Relaxed structures: Bi(0001) on MgWO4(010) (wolframite structure)

The metal film is strained to fit the substrate, and the learned potential PET-MAD placed it. DFT then relaxed the substrate's upper half and the film's two nearest planes, with the rest of the film rigid.

The strained film alone (36 Bi atoms), relaxed in r2SCAN+rVV10:
36
Lattice="-0.0382 4.6683 0 -24.5528 0 0 0 0 33.6854" pbc="T T F"
Bi -15.189 2.905 18.305
Bi -19.285 0.511 18.432
Bi -11.07 0.527 18.375
Bi -2.834 0.57 18.372
Bi -6.927 2.849 18.39
Bi -23.393 2.863 18.459
Bi -8.326 0.506 19.898
Bi -16.513 0.559 19.881
Bi -12.486 2.865 19.874
Bi -4.202 2.891 19.918
Bi -0.173 0.531 19.998
Bi -20.661 2.841 19.985
Bi -22.021 0.529 22.269
Bi -13.836 0.529 22.269
Bi -5.652 0.529 22.269
Bi -17.948 2.863 22.269
Bi -9.763 2.863 22.269
Bi -1.579 2.863 22.269
Bi -19.292 0.529 23.882
Bi -11.108 0.529 23.882
Bi -2.924 0.529 23.882
Bi -23.404 2.863 23.882
Bi -15.219 2.863 23.882
Bi -7.035 2.863 23.882
Bi -16.564 0.529 26.28
Bi -8.38 0.529 26.28
Bi -0.196 0.529 26.28
Bi -20.675 2.863 26.28
Bi -12.491 2.863 26.28
Bi -4.307 2.863 26.28
Bi -22.021 0.529 27.893
Bi -13.836 0.529 27.893
Bi -5.652 0.529 27.893
Bi -17.948 2.863 27.893
Bi -9.763 2.863 27.893
Bi -1.579 2.863 27.893

The substrate's slab alone (20 Mg, 80 O and 20 W atoms), relaxed in r2SCAN+rVV10:
120
Lattice="-0.0382 4.6683 0 -24.5528 0 0 0 0 33.6854" pbc="T T F"
O -21.745 1.219 5.506
O -16.835 1.219 5.506
O -11.924 1.219 5.506
O -7.014 1.219 5.506
O -2.103 1.219 5.506
O -20.008 3.473 5.5
O -15.098 3.473 5.5
O -10.187 3.473 5.5
O -5.276 3.473 5.5
O -0.366 3.473 5.5
Mg -23.312 0.012 6.029
Mg -18.401 0.012 6.029
Mg -13.491 0.012 6.029
Mg -8.58 0.012 6.029
Mg -3.67 0.012 6.029
W -20.878 2.351 6.571
W -15.967 2.351 6.571
W -11.057 2.351 6.571
W -6.146 2.351 6.571
W -1.236 2.351 6.571
O -24.279 1.311 7.076
O -19.369 1.311 7.076
O -14.458 1.311 7.076
O -9.547 1.311 7.076
O -4.637 1.311 7.076
O -22.393 3.373 7.076
O -17.482 3.373 7.076
O -12.572 3.373 7.076
O -7.661 3.373 7.076
O -2.75 3.373 7.076
O -21.811 1.317 8.265
O -16.901 1.317 8.265
O -11.99 1.317 8.265
O -7.08 1.317 8.265
O -2.169 1.317 8.265
O -19.962 3.356 8.261
O -15.052 3.356 8.261
O -10.141 3.356 8.261
O -5.231 3.356 8.261
O -0.32 3.356 8.261
W -23.341 2.331 8.715
W -18.43 2.331 8.715
W -13.52 2.331 8.715
W -8.609 2.331 8.715
W -3.699 2.331 8.715
Mg -20.87 0 9.537
Mg -15.959 0 9.537
Mg -11.049 0 9.537
Mg -6.138 0 9.537
Mg -1.228 0 9.537
O -24.077 1.133 9.818
O -19.166 1.133 9.818
O -14.256 1.133 9.818
O -9.345 1.133 9.818
O -4.434 1.133 9.818
O -22.612 3.535 9.818
O -17.701 3.535 9.818
O -12.791 3.535 9.818
O -7.88 3.535 9.818
O -2.97 3.535 9.818
O -21.622 1.133 11.195
O -16.711 1.133 11.195
O -11.8 1.133 11.195
O -6.89 1.133 11.195
O -1.979 1.133 11.195
O -20.157 3.535 11.195
O -15.246 3.535 11.195
O -10.335 3.535 11.195
O -5.425 3.535 11.195
O -0.514 3.535 11.195
Mg -23.325 0 11.476
Mg -18.415 0 11.476
Mg -13.504 0 11.476
Mg -8.594 0 11.476
Mg -3.683 0 11.476
W -20.89 2.335 12.298
W -15.979 2.335 12.298
W -11.069 2.335 12.298
W -6.158 2.335 12.298
W -1.248 2.335 12.298
O -24.269 1.313 12.75
O -19.358 1.313 12.75
O -14.448 1.313 12.75
O -9.537 1.313 12.75
O -4.627 1.313 12.75
O -22.42 3.352 12.748
O -17.509 3.352 12.748
O -12.599 3.352 12.748
O -7.688 3.352 12.748
O -2.777 3.352 12.748
O -21.836 1.3 13.937
O -16.926 1.3 13.937
O -12.015 1.3 13.937
O -7.105 1.3 13.937
O -2.194 1.3 13.937
O -19.948 3.36 13.936
O -15.037 3.36 13.936
O -10.127 3.36 13.936
O -5.216 3.36 13.936
O -0.305 3.36 13.936
W -23.349 2.326 14.442
W -18.438 2.326 14.442
W -13.528 2.326 14.442
W -8.617 2.326 14.442
W -3.706 2.326 14.442
Mg -20.914 4.662 14.98
Mg -16.003 4.662 14.98
Mg -11.092 4.662 14.98
Mg -6.182 4.662 14.98
Mg -1.271 4.662 14.98
O -24.218 1.201 15.508
O -19.308 1.201 15.508
O -14.397 1.201 15.508
O -9.486 1.201 15.508
O -4.576 1.201 15.508
O -22.48 3.455 15.506
O -17.57 3.455 15.506
O -12.659 3.455 15.506
O -7.749 3.455 15.506
O -2.838 3.455 15.506

The strained film alone (36 Bi atoms), relaxed in r2SCAN+rVV10:
36
Lattice="-0.0382 4.6683 0 -24.5528 0 0 0 0 33.6854" pbc="T T F"
Bi -19.235 0.525 17.821
Bi -11.05 0.525 17.821
Bi -2.866 0.525 17.821
Bi -23.346 2.859 17.821
Bi -15.162 2.859 17.821
Bi -6.977 2.859 17.821
Bi -16.512 0.52 19.354
Bi -8.328 0.52 19.354
Bi -0.144 0.52 19.354
Bi -20.624 2.854 19.354
Bi -12.439 2.854 19.354
Bi -4.255 2.854 19.354
Bi -22.007 0.498 21.709
Bi -13.823 0.498 21.709
Bi -5.639 0.498 21.709
Bi -17.934 2.832 21.709
Bi -9.75 2.832 21.709
Bi -1.566 2.832 21.709
Bi -19.279 0.498 23.322
Bi -11.095 0.498 23.322
Bi -2.911 0.498 23.322
Bi -23.39 2.832 23.322
Bi -15.206 2.832 23.322
Bi -7.022 2.832 23.322
Bi -16.551 0.498 25.72
Bi -8.367 0.498 25.72
Bi -0.183 0.498 25.72
Bi -20.663 2.832 25.72
Bi -12.478 2.832 25.72
Bi -4.294 2.832 25.72
Bi -22.007 0.498 27.333
Bi -13.823 0.498 27.333
Bi -5.639 0.498 27.333
Bi -17.934 2.832 27.333
Bi -9.75 2.832 27.333
Bi -1.566 2.832 27.333
